Relaxed structures from a DFT study of these cases:
- the reaction Li* + F* + SiI4(g) → LiI* + SiFI3(g) at a top Li atom (originally bonded to 5 F) on LiF(100)
- the etch reaction LiF(s) + HI(g) → LiI(g) + HF(g) of bulk LiF (Fm-3m)
- the reaction Li* + F* + SiI4(g) → Li vacancy + LiI(g) + SiFI3(g) at a top Li atom (originally bonded to 5 F) on LiF(100)
- a top Li atom (originally bonded to 5 F) carrying 1 I (the surface has 1 F fewer) on LiF(100)
- the reaction Li* + F* → Li vacancy + LiF(g) at a top Li atom (originally bonded to 5 F) on LiF(100)
- the reaction Li* + F* + HI(g) → Li vacancy + LiI(g) + HF(g) at a top Li atom (originally bonded to 5 F) on LiF(100)
- the reaction Li* + F* + HI(g) → LiI* + HF(g) at a top Li atom (originally bonded to 5 F) on LiF(100)
- the reaction LiI* → Li vacancy + LiI(g) at a top Li atom (originally bonded to 5 F) on LiF(100)

They can include metastable forms and reference structures, such as a clean host or a free molecule. Learned potentials proposed many of the starting structures, and made any amorphous part.

A slab (75 F and 75 Li atoms), relaxed in r2SCAN+rVV10 with the first 60 atoms held:
150
Lattice="11.5842 0 0 -5.4514 10.2214 0 0 0 27.5" pbc="T T F"
F 0 0 6
F 2.726 0.682 6
F 5.452 1.363 6
F 8.177 2.044 6
F -0.681 2.726 6
F 2.045 3.407 6
F 4.77 4.088 6
F 7.496 4.77 6
F -1.363 5.451 6
F 1.363 6.133 6
F 4.089 6.814 6
F 6.814 7.496 6
F -2.044 8.177 6
F 0.682 8.859 6
F 3.407 9.54 6
Li 7.155 0.34 6.057
Li 9.881 1.022 6.057
Li 1.022 1.703 6.057
Li 3.748 2.385 6.057
Li 6.473 3.066 6.057
Li 9.199 3.748 6.058
Li 0.341 4.429 6.057
Li 3.066 5.111 6.057
Li 5.792 5.792 6.057
Li -3.066 6.473 6.057
Li -0.341 7.155 6.058
Li 2.385 7.836 6.057
Li 5.111 8.518 6.057
Li -3.748 9.199 6.057
Li -1.022 9.881 6.058
Li 0 0 7.998
F 7.155 0.341 8.009
Li 2.725 0.681 7.998
F 9.881 1.022 8.008
Li 5.451 1.363 7.999
F 1.023 1.704 8.008
Li 8.177 2.044 7.998
F 3.748 2.385 8.009
Li -0.682 2.725 7.998
F 6.474 3.067 8.008
Li 2.044 3.407 7.998
F 9.2 3.748 8.008
Li 4.77 4.088 7.998
F 0.341 4.429 8.008
Li 7.495 4.77 7.998
F 3.067 5.111 8.009
Li -1.363 5.451 7.998
F 5.793 5.792 8.008
Li 1.363 6.133 7.998
F -3.066 6.474 8.008
Li 4.088 6.814 7.998
F -0.34 7.155 8.008
Li 6.814 7.495 7.998
F 2.385 7.837 8.009
Li -2.045 8.177 7.998
F 5.111 8.518 8.008
Li 0.681 8.858 7.998
F -3.747 9.199 8.008
Li 3.407 9.54 7.998
F -1.022 9.881 8.008
F 0 0.001 9.992
Li 7.154 0.342 9.994
F 2.723 0.682 9.991
Li 9.881 1.024 9.995
F 5.449 1.359 9.995
Li 1.02 1.704 9.994
F 8.174 2.044 9.993
Li 3.747 2.383 9.992
F -0.684 2.723 9.993
Li 6.472 3.066 9.994
F 2.04 3.407 9.995
Li 9.197 3.749 9.994
F 4.771 4.085 9.992
Li 0.34 4.43 9.993
F 7.496 4.772 9.994
Li 3.066 5.111 9.993
F -1.363 5.452 9.994
Li 5.791 5.794 9.992
F 1.362 6.134 9.995
Li -3.066 6.476 9.994
F 4.089 6.817 9.993
Li -0.34 7.156 9.993
F 6.816 7.496 9.993
Li 2.388 7.837 9.995
F -2.039 8.179 9.995
Li 5.113 8.517 9.994
F 0.687 8.857 9.995
Li -3.744 9.199 9.994
F 3.411 9.542 9.992
Li -1.021 9.88 9.993
F 7.157 0.34 11.98
Li 2.725 0.682 11.988
F 9.882 1.02 11.979
Li 5.453 1.362 11.992
F 1.022 1.703 11.98
Li 8.177 2.044 11.989
F 3.747 2.386 11.98
Li -0.681 2.727 11.991
F 6.475 3.068 11.978
Li 2.043 3.407 11.988
F 9.2 3.748 11.979
Li 4.769 4.09 11.988
F 0.342 4.43 11.978
Li 7.495 4.769 11.991
F 3.07 5.112 11.978
Li -1.363 5.45 11.988
F 5.792 5.794 11.978
Li 1.363 6.137 11.989
F -3.068 6.473 11.982
Li 4.091 6.814 11.991
F -0.343 7.155 11.98
Li 6.814 7.496 11.993
F 2.386 7.837 11.981
Li -2.046 8.177 11.988
F 5.112 8.52 11.98
Li 0.683 8.858 11.989
F -3.747 9.198 11.977
Li 3.408 9.539 11.989
F -1.023 9.882 11.976
Li -5.451 10.219 11.989
Li 7.158 0.338 13.931
Li 9.88 1.024 13.93
Li 1.023 1.704 13.932
Li 3.748 2.386 13.932
Li 6.475 3.065 13.928
Li 9.198 3.747 13.931
Li 0.343 4.432 13.93
Li 3.069 5.11 13.93
Li 5.795 5.793 13.932
Li -3.063 6.47 13.933
Li -0.341 7.158 13.931
Li 2.386 7.834 13.932
Li 5.111 8.521 13.932
Li -3.752 9.2 13.928
Li -1.023 9.881 13.927
F 0.001 0.001 13.99
F 2.725 0.681 13.99
F 5.453 1.362 13.989
F 8.18 2.042 13.99
F -0.682 2.728 13.99
F 2.043 3.408 13.989
F 4.769 4.089 13.992
F 7.497 4.766 13.991
F -1.363 5.453 13.992
F 1.369 6.134 13.988
F 4.092 6.814 13.99
F 6.814 7.499 13.991
F -2.045 8.179 13.991
F 0.681 8.858 13.989
F 3.408 9.537 13.993

A slab (74 F, 1 I and 75 Li atoms), relaxed in r2SCAN+rVV10 with the first 60 atoms held:
150
Lattice="11.5842 0 0 -5.4514 10.2214 0 0 0 27.5" pbc="T T F"
F 0 0 6
F 2.726 0.682 6
F 5.452 1.363 6
F 8.177 2.044 6
F -0.681 2.726 6
F 2.045 3.407 6
F 4.77 4.088 6
F 7.496 4.77 6
F -1.363 5.451 6
F 1.363 6.133 6
F 4.089 6.814 6
F 6.814 7.496 6
F -2.044 8.177 6
F 0.682 8.859 6
F 3.407 9.54 6
Li 7.155 0.34 6.057
Li 9.881 1.022 6.057
Li 1.022 1.703 6.057
Li 3.748 2.385 6.057
Li 6.473 3.066 6.057
Li 9.199 3.748 6.058
Li 0.341 4.429 6.057
Li 3.066 5.111 6.057
Li 5.792 5.792 6.057
Li -3.066 6.473 6.057
Li -0.341 7.155 6.058
Li 2.385 7.836 6.057
Li 5.111 8.518 6.057
Li -3.748 9.199 6.057
Li -1.022 9.881 6.058
Li 0 0 7.998
F 7.155 0.341 8.009
Li 2.725 0.681 7.998
F 9.881 1.022 8.008
Li 5.451 1.363 7.999
F 1.023 1.704 8.008
Li 8.177 2.044 7.998
F 3.748 2.385 8.009
Li -0.682 2.725 7.998
F 6.474 3.067 8.008
Li 2.044 3.407 7.998
F 9.2 3.748 8.008
Li 4.77 4.088 7.998
F 0.341 4.429 8.008
Li 7.495 4.77 7.998
F 3.067 5.111 8.009
Li -1.363 5.451 7.998
F 5.793 5.792 8.008
Li 1.363 6.133 7.998
F -3.066 6.474 8.008
Li 4.088 6.814 7.998
F -0.34 7.155 8.008
Li 6.814 7.495 7.998
F 2.385 7.837 8.009
Li -2.045 8.177 7.998
F 5.111 8.518 8.008
Li 0.681 8.858 7.998
F -3.747 9.199 8.008
Li 3.407 9.54 7.998
F -1.022 9.881 8.008
Li 7.153 0.34 9.996
F 2.731 0.69 9.997
Li 9.883 1.021 9.992
F 5.449 1.376 10.002
Li 1.022 1.704 9.997
F 8.17 2.049 9.996
Li 3.741 2.374 9.992
F -0.679 2.726 9.987
Li 6.485 3.06 9.992
F 2.057 3.41 10.002
Li 9.199 3.75 9.996
F 4.77 4.089 9.981
Li 0.341 4.427 9.996
F 7.484 4.767 10.002
Li 3.056 5.117 9.992
F -1.365 5.452 9.987
Li 5.799 5.803 9.992
F 1.371 6.128 9.996
Li -3.066 6.473 9.997
F 4.092 6.802 10.002
Li -0.343 7.156 9.992
F 6.809 7.487 9.997
Li 2.387 7.838 9.996
F -2.047 8.179 9.986
Li 5.11 8.518 9.997
F 0.68 8.861 9.987
Li -3.748 9.199 9.995
F 3.408 9.538 9.987
Li -1.021 9.881 9.997
F -5.448 10.22 9.986
Li 4.77 4.089 11.855
Li 0.002 -0.001 11.985
F 7.16 0.343 11.966
Li 2.722 0.676 11.993
F 9.884 1.02 11.964
Li 5.45 1.367 12.017
F 1.025 1.698 11.969
Li 8.184 2.041 11.991
F 3.767 2.416 12.038
Li -0.68 2.724 11.982
F 6.442 3.086 12.037
Li 2.049 3.408 12.018
F 9.2 3.743 11.966
F 0.34 4.435 11.966
Li 7.491 4.77 12.018
F 3.099 5.091 12.036
Li -1.363 5.453 11.981
F 5.774 5.761 12.037
Li 1.357 6.137 11.99
F -3.068 6.48 11.969
Li 4.091 6.81 12.018
F -0.343 7.157 11.964
Li 6.818 7.502 11.994
F 2.38 7.835 11.966
Li -2.045 8.178 11.985
F 5.117 8.519 11.969
Li 0.68 8.859 11.981
F -3.748 9.2 11.969
Li 3.409 9.54 11.981
F -1.028 9.88 11.969
Li 7.155 0.315 13.929
Li 9.882 1.021 13.93
Li 0.989 1.703 13.932
F 2 3.395 13.949
Li 9.222 3.761 13.929
Li 0.318 4.417 13.929
F 7.54 4.783 13.948
Li -3.03 6.475 13.932
F 4.079 6.86 13.948
Li -0.342 7.156 13.93
Li 2.386 7.862 13.929
Li 5.095 8.548 13.931
Li -3.748 9.199 13.939
Li -1.006 9.85 13.932
F 11.573 0.007 13.975
F 2.703 0.643 13.988
F 5.462 1.318 13.95
F 8.211 2.025 13.983
F -0.691 2.725 13.97
F -1.353 5.451 13.971
F 1.33 6.153 13.983
F 6.838 7.535 13.988
F -2.032 8.17 13.975
F 0.687 8.85 13.97
F 3.403 9.549 13.97
Li 3.659 2.238 14.056
Li 6.617 2.979 14.053
Li 2.924 5.198 14.053
Li 5.883 5.939 14.056
I 4.771 4.089 15.856

A slab (74 F and 74 Li atoms), relaxed in r2SCAN+rVV10 with the first 60 atoms held:
148
Lattice="11.5842 0 0 -5.4514 10.2214 0 0 0 27.5" pbc="T T F"
F 0 0 6
F 2.726 0.682 6
F 5.452 1.363 6
F 8.177 2.044 6
F -0.681 2.726 6
F 2.045 3.407 6
F 4.77 4.088 6
F 7.496 4.77 6
F -1.363 5.451 6
F 1.363 6.133 6
F 4.089 6.814 6
F 6.814 7.496 6
F -2.044 8.177 6
F 0.682 8.859 6
F 3.407 9.54 6
Li 7.155 0.34 6.057
Li 9.881 1.022 6.057
Li 1.022 1.703 6.057
Li 3.748 2.385 6.057
Li 6.473 3.066 6.057
Li 9.199 3.748 6.058
Li 0.341 4.429 6.057
Li 3.066 5.111 6.057
Li 5.792 5.792 6.057
Li -3.066 6.473 6.057
Li -0.341 7.155 6.058
Li 2.385 7.836 6.057
Li 5.111 8.518 6.057
Li -3.748 9.199 6.057
Li -1.022 9.881 6.058
Li 0 0 7.998
F 7.155 0.341 8.009
Li 2.725 0.681 7.998
F 9.881 1.022 8.008
Li 5.451 1.363 7.999
F 1.023 1.704 8.008
Li 8.177 2.044 7.998
F 3.748 2.385 8.009
Li -0.682 2.725 7.998
F 6.474 3.067 8.008
Li 2.044 3.407 7.998
F 9.2 3.748 8.008
Li 4.77 4.088 7.998
F 0.341 4.429 8.008
Li 7.495 4.77 7.998
F 3.067 5.111 8.009
Li -1.363 5.451 7.998
F 5.793 5.792 8.008
Li 1.363 6.133 7.998
F -3.066 6.474 8.008
Li 4.088 6.814 7.998
F -0.34 7.155 8.008
Li 6.814 7.495 7.998
F 2.385 7.837 8.009
Li -2.045 8.177 7.998
F 5.111 8.518 8.008
Li 0.681 8.858 7.998
F -3.747 9.199 8.008
Li 3.407 9.54 7.998
F -1.022 9.881 8.008
F 0.004 0.01 9.997
Li 7.167 0.34 9.994
F 2.727 0.689 9.989
Li 9.877 1.024 10
F 5.456 1.361 9.997
Li 1.014 1.688 9.969
F 8.177 2.049 10.006
Li 3.775 2.381 9.974
F -0.669 2.73 9.995
Li 6.472 3.087 10.009
F 2.044 3.408 9.956
Li 9.186 3.753 10.007
F 4.756 4.073 9.989
Li 0.325 4.446 9.978
F 7.5 4.761 9.996
Li 3.093 5.134 9.982
F -1.362 5.452 10.004
Li 5.793 5.79 10.005
F 1.363 6.12 10.002
Li -3.093 6.474 10.006
F 4.076 6.815 9.986
Li -0.342 7.154 10.003
F 6.817 7.505 9.987
Li 2.391 7.831 10.002
F -2.041 8.178 10.004
Li 5.115 8.502 9.996
F 0.678 8.855 9.995
Li -3.752 9.184 10.002
F 3.411 9.544 9.996
Li -1.022 9.872 9.994
Li 2.07 3.419 11.788
F 5.765 5.779 11.906
F 7.164 0.339 11.973
Li 2.724 0.683 11.961
F 9.907 1.036 11.989
Li 5.493 1.353 11.964
F 1.048 1.751 12.007
Li 8.18 2.064 12.013
F 3.713 2.368 11.983
Li -0.669 2.734 11.978
F 6.445 3.063 12.023
F 9.238 3.739 11.99
F 0.38 4.41 12.005
F 3.056 5.074 12.02
Li -1.426 5.478 11.982
Li 1.389 6.122 12.018
F -3.085 6.481 11.99
Li 4.15 6.821 12.037
F -0.34 7.139 11.999
F 2.365 7.828 11.972
Li -2.072 8.174 12.01
F 5.114 8.521 11.968
Li 0.692 8.844 11.98
F -3.733 9.25 11.979
Li 3.417 9.525 11.999
F -1.017 9.893 11.992
Li 6.115 10.171 11.972
Li 4.776 4.131 12.065
Li 7.418 4.806 12.074
Li 6.771 7.432 12.076
Li 7.191 0.361 13.929
Li 9.841 0.96 13.934
Li 0.891 1.514 13.893
Li 3.931 2.181 13.886
Li 9.172 3.739 13.94
Li 0.145 4.571 13.899
Li -0.398 7.179 13.942
Li 2.395 7.9 13.934
Li -3.716 9.191 13.936
Li -0.943 9.82 13.93
F 2.661 0.818 14.035
F 5.504 1.282 14
F 8.237 2.033 14
F -0.506 2.789 14.041
Li 6.433 3.207 13.997
F 7.58 4.679 13.994
Li 3.327 5.328 13.977
F -1.405 5.501 13.996
F 1.395 5.96 14.039
Li -3.253 6.417 13.99
F 3.992 6.969 13.977
F 6.904 7.631 13.985
F -2.009 8.254 14.001
Li 5.179 8.405 13.978
F 0.697 8.805 13.993
F 3.375 9.579 13.982
F 6.083 10.209 13.988
F 4.487 3.882 14.059

A molecule (1 I and 1 Li atoms), relaxed in r2SCAN+rVV10:
2
pbc="F F F"
Li -0.332 0.922 0.697
I 0.332 -0.922 -0.697

A molecule (1 F and 1 Li atoms), relaxed in r2SCAN+rVV10:
2
pbc="F F F"
Li 0.081 -0.508 0.594
F -0.081 0.508 -0.594

A slab (74 F and 74 Li atoms), relaxed in r2SCAN+rVV10 with the first 60 atoms held:
148
Lattice="11.5842 0 0 -5.4514 10.2214 0 0 0 27.5" pbc="T T F"
F 0 0 6
F 2.726 0.682 6
F 5.452 1.363 6
F 8.177 2.044 6
F -0.681 2.726 6
F 2.045 3.407 6
F 4.77 4.088 6
F 7.496 4.77 6
F -1.363 5.451 6
F 1.363 6.133 6
F 4.089 6.814 6
F 6.814 7.496 6
F -2.044 8.177 6
F 0.682 8.859 6
F 3.407 9.54 6
Li 7.155 0.34 6.057
Li 9.881 1.022 6.057
Li 1.022 1.703 6.057
Li 3.748 2.385 6.057
Li 6.473 3.066 6.057
Li 9.199 3.748 6.058
Li 0.341 4.429 6.057
Li 3.066 5.111 6.057
Li 5.792 5.792 6.057
Li -3.066 6.473 6.057
Li -0.341 7.155 6.058
Li 2.385 7.836 6.057
Li 5.111 8.518 6.057
Li -3.748 9.199 6.057
Li -1.022 9.881 6.058
Li 0 0 7.998
F 7.155 0.341 8.009
Li 2.725 0.681 7.998
F 9.881 1.022 8.008
Li 5.451 1.363 7.999
F 1.023 1.704 8.008
Li 8.177 2.044 7.998
F 3.748 2.385 8.009
Li -0.682 2.725 7.998
F 6.474 3.067 8.008
Li 2.044 3.407 7.998
F 9.2 3.748 8.008
Li 4.77 4.088 7.998
F 0.341 4.429 8.008
Li 7.495 4.77 7.998
F 3.067 5.111 8.009
Li -1.363 5.451 7.998
F 5.793 5.792 8.008
Li 1.363 6.133 7.998
F -3.066 6.474 8.008
Li 4.088 6.814 7.998
F -0.34 7.155 8.008
Li 6.814 7.495 7.998
F 2.385 7.837 8.009
Li -2.045 8.177 7.998
F 5.111 8.518 8.008
Li 0.681 8.858 7.998
F -3.747 9.199 8.008
Li 3.407 9.54 7.998
F -1.022 9.881 8.008
Li 7.158 0.35 10.003
F 2.724 0.683 9.983
Li 9.871 1.026 9.998
F 5.458 1.361 10.002
Li 1.021 1.704 9.98
F 8.174 2.039 10.006
Li 3.76 2.392 9.998
F -0.681 2.726 9.994
Li 6.473 3.08 10.012
F 2.042 3.415 9.992
Li 9.188 3.755 10.011
F 4.763 4.086 9.988
Li 0.333 4.436 9.999
F 7.502 4.767 9.993
Li 3.071 5.092 9.978
F -1.359 5.457 10.006
Li 5.82 5.776 9.984
F 1.372 6.136 10.002
Li -3.079 6.468 10.013
F 4.078 6.821 9.953
Li -0.347 7.148 10.002
F 6.813 7.503 9.987
Li 2.376 7.842 9.978
F -2.04 8.172 10.003
Li 5.13 8.523 9.977
F 0.687 8.855 10.002
Li -3.746 9.185 9.998
F 3.409 9.531 10.003
Li -1.028 9.885 9.993
F 6.125 10.22 9.992
Li 4.141 6.783 11.803
F 5.762 5.811 11.906
Li 0.019 0.019 11.959
F 7.163 0.319 12.004
Li 2.725 0.682 11.966
F 9.879 0.997 11.99
Li 5.446 1.39 12.003
F 1.014 1.708 11.955
Li 8.167 2.06 12.021
F 3.729 2.378 11.967
Li -0.689 2.73 11.981
F 6.465 3.074 12.009
Li 2.037 3.383 11.958
F 9.219 3.736 11.977
F 0.362 4.443 11.99
F 3.087 5.137 12.012
Li -1.382 5.454 12.021
Li 1.384 6.131 12.002
F -3.077 6.477 12.009
F -0.317 7.159 12.004
F 2.424 7.814 12.012
Li -2.071 8.17 12.002
F 5.097 8.488 12.013
Li 0.649 8.878 11.966
F -3.75 9.22 11.967
Li 3.418 9.523 12.001
F -1.026 9.884 11.972
Li 4.801 4.139 12.067
Li 7.444 4.801 12.081
Li 6.784 7.444 12.069
Li 7.104 0.411 13.943
Li 9.888 1.059 13.935
Li 1.014 1.708 13.915
Li 3.751 2.329 13.925
Li 9.213 3.74 13.941
Li 0.311 4.402 13.934
Li 2.996 4.865 13.926
Li -0.428 7.168 13.943
Li 2.193 7.952 13.906
Li 5.296 8.697 13.925
Li -3.694 9.223 13.925
Li -1.039 9.892 13.925
F 0.009 0.091 13.981
F 2.725 0.682 13.98
F 5.438 1.351 13.993
F 8.203 1.969 14.006
F -0.694 2.734 13.983
Li 6.408 3.237 13.994
F 1.969 3.358 13.981
F 4.632 3.994 14.009
F 7.625 4.692 14.002
F -1.283 5.463 14.006
F 1.556 6.166 14.042
Li -3.249 6.449 13.995
F 6.833 7.663 14.01
F -2.04 8.195 13.994
F 0.639 8.885 13.998
F 3.469 9.358 14.043

A slab (74 F and 74 Li atoms), relaxed in r2SCAN+rVV10 with the first 60 atoms held:
148
Lattice="11.5842 0 0 -5.4514 10.2214 0 0 0 27.5" pbc="T T F"
F 0 0 6
F 2.726 0.682 6
F 5.452 1.363 6
F 8.177 2.044 6
F -0.681 2.726 6
F 2.045 3.407 6
F 4.77 4.088 6
F 7.496 4.77 6
F -1.363 5.451 6
F 1.363 6.133 6
F 4.089 6.814 6
F 6.814 7.496 6
F -2.044 8.177 6
F 0.682 8.859 6
F 3.407 9.54 6
Li 7.155 0.34 6.057
Li 9.881 1.022 6.057
Li 1.022 1.703 6.057
Li 3.748 2.385 6.057
Li 6.473 3.066 6.057
Li 9.199 3.748 6.058
Li 0.341 4.429 6.057
Li 3.066 5.111 6.057
Li 5.792 5.792 6.057
Li -3.066 6.473 6.057
Li -0.341 7.155 6.058
Li 2.385 7.836 6.057
Li 5.111 8.518 6.057
Li -3.748 9.199 6.057
Li -1.022 9.881 6.058
Li 0 0 7.998
F 7.155 0.341 8.009
Li 2.725 0.681 7.998
F 9.881 1.022 8.008
Li 5.451 1.363 7.999
F 1.023 1.704 8.008
Li 8.177 2.044 7.998
F 3.748 2.385 8.009
Li -0.682 2.725 7.998
F 6.474 3.067 8.008
Li 2.044 3.407 7.998
F 9.2 3.748 8.008
Li 4.77 4.088 7.998
F 0.341 4.429 8.008
Li 7.495 4.77 7.998
F 3.067 5.111 8.009
Li -1.363 5.451 7.998
F 5.793 5.792 8.008
Li 1.363 6.133 7.998
F -3.066 6.474 8.008
Li 4.088 6.814 7.998
F -0.34 7.155 8.008
Li 6.814 7.495 7.998
F 2.385 7.837 8.009
Li -2.045 8.177 7.998
F 5.111 8.518 8.008
Li 0.681 8.858 7.998
F -3.747 9.199 8.008
Li 3.407 9.54 7.998
F -1.022 9.881 8.008
F 4.089 6.814 9.907
F 0.008 0.014 9.987
Li 7.158 0.33 9.991
F 2.727 0.681 10.001
Li 9.88 1.005 9.989
F 5.451 1.367 10.003
Li 1.022 1.704 9.97
F 8.178 2.04 10.003
Li 3.749 2.403 9.99
F -0.682 2.726 10
Li 6.472 3.077 9.99
F 2.036 3.394 9.987
Li 9.207 3.744 9.981
F 4.774 4.084 10.005
Li 0.355 4.438 9.989
F 7.516 4.759 9.989
Li 3.103 5.173 10.033
F -1.358 5.452 10.003
Li 5.734 5.827 10.032
F 1.358 6.134 10.005
Li -3.077 6.471 9.991
Li -0.33 7.157 9.991
F 6.819 7.494 10.005
Li 2.443 7.803 10.033
F -2.049 8.176 10.003
Li 5.074 8.456 10.032
F 0.662 8.87 9.989
Li -3.762 9.19 9.989
F 3.404 9.544 10.006
Li -1.029 9.885 9.98
Li 0.013 0.023 11.932
Li 2.03 3.385 11.933
Li 7.533 4.748 11.932
Li 0.645 8.88 11.933
F 7.145 0.348 12.01
Li 2.727 0.681 11.973
F 9.879 1.023 12.004
Li 5.446 1.387 11.975
F 1.022 1.704 11.982
Li 8.183 2.02 11.975
F 3.75 2.384 12.004
Li -0.683 2.726 11.974
F 6.484 3.06 12.01
F 9.21 3.741 11.993
Li 4.749 4.188 11.963
F 0.339 4.431 12.004
F 3.012 5.019 11.997
Li -1.339 5.459 11.975
F 5.896 5.73 11.999
Li 1.462 6.161 11.965
F -3.055 6.468 12.01
F -0.351 7.161 12.01
Li 6.715 7.467 11.965
F 2.282 7.899 11.999
Li -2.069 8.171 11.974
F 5.166 8.609 11.997
F -3.745 9.198 12.004
Li 3.429 9.44 11.965
F -1.033 9.888 11.993
Li 2.956 4.927 13.837
Li 5.995 5.669 13.84
Li 2.182 7.958 13.84
Li 5.223 8.704 13.836
Li 7.122 0.366 13.929
Li 9.888 1.047 13.927
Li 1.023 1.703 13.932
Li 3.739 2.361 13.927
Li 6.507 3.041 13.929
Li 9.225 3.734 13.932
Li 0.323 4.409 13.927
Li -3.03 6.457 13.929
Li -0.381 7.173 13.929
Li -3.728 9.22 13.926
Li -1.048 9.897 13.932
F 0.029 0.048 14.03
F 2.733 0.678 14.005
F 5.441 1.41 14.019
F 8.188 1.998 14.019
F -0.689 2.73 14.004
F 2.015 3.361 14.029
F 4.738 4.239 14.037
F 7.566 4.728 14.038
F -1.316 5.464 14.019
F 1.512 6.177 14.037
F 6.665 7.453 14.038
F -2.09 8.165 14.02
F 0.611 8.901 14.037
F 3.44 9.389 14.038

A slab (74 F and 74 Li atoms), relaxed in r2SCAN+rVV10 with the first 60 atoms held:
148
Lattice="11.5842 0 0 -5.4514 10.2214 0 0 0 27.5" pbc="T T F"
F 0 0 6
F 2.726 0.682 6
F 5.452 1.363 6
F 8.177 2.044 6
F -0.681 2.726 6
F 2.045 3.407 6
F 4.77 4.088 6
F 7.496 4.77 6
F -1.363 5.451 6
F 1.363 6.133 6
F 4.089 6.814 6
F 6.814 7.496 6
F -2.044 8.177 6
F 0.682 8.859 6
F 3.407 9.54 6
Li 7.155 0.34 6.057
Li 9.881 1.022 6.057
Li 1.022 1.703 6.057
Li 3.748 2.385 6.057
Li 6.473 3.066 6.057
Li 9.199 3.748 6.058
Li 0.341 4.429 6.057
Li 3.066 5.111 6.057
Li 5.792 5.792 6.057
Li -3.066 6.473 6.057
Li -0.341 7.155 6.058
Li 2.385 7.836 6.057
Li 5.111 8.518 6.057
Li -3.748 9.199 6.057
Li -1.022 9.881 6.058
Li 0 0 7.998
F 7.155 0.341 8.009
Li 2.725 0.681 7.998
F 9.881 1.022 8.008
Li 5.451 1.363 7.999
F 1.023 1.704 8.008
Li 8.177 2.044 7.998
F 3.748 2.385 8.009
Li -0.682 2.725 7.998
F 6.474 3.067 8.008
Li 2.044 3.407 7.998
F 9.2 3.748 8.008
Li 4.77 4.088 7.998
F 0.341 4.429 8.008
Li 7.495 4.77 7.998
F 3.067 5.111 8.009
Li -1.363 5.451 7.998
F 5.793 5.792 8.008
Li 1.363 6.133 7.998
F -3.066 6.474 8.008
Li 4.088 6.814 7.998
F -0.34 7.155 8.008
Li 6.814 7.495 7.998
F 2.385 7.837 8.009
Li -2.045 8.177 7.998
F 5.111 8.518 8.008
Li 0.681 8.858 7.998
F -3.747 9.199 8.008
Li 3.407 9.54 7.998
F -1.022 9.881 8.008
Li 7.138 0.359 9.977
F 2.724 0.681 9.991
Li 9.892 1.031 9.976
F 5.453 1.368 10.002
Li 1.028 1.696 9.995
F 8.176 2.033 10.003
Li 3.744 2.404 9.998
F -0.68 2.715 9.989
Li 6.47 3.087 10.013
F 2.039 3.414 9.999
Li 9.184 3.748 10.004
F 4.763 4.087 9.996
Li 0.342 4.43 9.984
F 7.502 4.758 9.996
Li 3.085 5.121 10.006
F -1.36 5.447 9.997
Li 5.793 5.789 10.01
F 1.361 6.139 9.994
Li -3.074 6.46 10.005
F 4.08 6.83 9.99
Li -0.349 7.156 9.996
F 6.824 7.501 9.994
Li 2.382 7.817 9.977
F -2.038 8.176 10.002
Li 5.138 8.488 9.984
F 0.684 8.868 9.992
Li -3.746 9.189 10.002
F 3.409 9.541 9.956
Li -1.028 9.884 9.995
F 6.127 10.212 9.999
Li 3.417 9.521 11.792
Li -0.658 2.739 11.947
F 5.79 5.806 11.916
F 7.184 0.331 12
Li 2.716 0.685 11.976
F 9.875 0.968 11.993
Li 5.407 1.419 11.978
F 1.001 1.687 11.989
Li 8.175 2.039 12.019
F 3.715 2.384 11.964
F 6.47 3.057 12.023
Li 2.055 3.427 12.003
F 9.225 3.695 11.982
F 0.341 4.429 11.961
F 3.059 5.158 12.009
Li -1.379 5.436 11.995
Li 1.351 6.115 11.964
F -3.047 6.45 11.99
F -0.326 7.168 11.989
Li 6.838 7.419 12.038
F 2.372 7.888 11.98
Li -2.044 8.164 12.009
F 5.09 8.523 12.023
Li 0.678 8.88 11.973
F -3.735 9.21 11.98
F -1.005 9.898 11.989
Li 6.135 10.179 12.007
Li 4.779 4.169 12.064
Li 7.442 4.781 12.073
Li 4.136 6.812 12.072
Li 6.948 0.503 13.903
Li 10.034 1.174 13.894
Li 1.049 1.721 13.932
Li 3.695 2.41 13.93
Li 9.249 3.736 13.939
Li 0.357 4.43 13.923
Li -0.413 7.103 13.934
Li 2.19 7.681 13.888
Li -3.661 9.183 13.937
Li -1.042 9.909 13.936
F 2.686 0.68 13.995
F 5.381 1.397 13.998
F 8.288 1.781 14.049
F -0.645 2.75 13.984
Li 6.33 3.301 13.996
F 2.004 3.401 13.986
F 4.639 4.024 13.991
F 7.64 4.612 14.006
Li 3.16 5.16 13.989
F -1.351 5.439 13.988
F 1.298 6.108 13.988
Li -3.169 6.353 13.982
F 7.005 7.575 13.987
F -1.941 8.224 13.999
Li 5.355 8.242 13.98
F 0.821 8.946 14.028
F 6 10.181 14.035
F 3.891 7.112 14.057
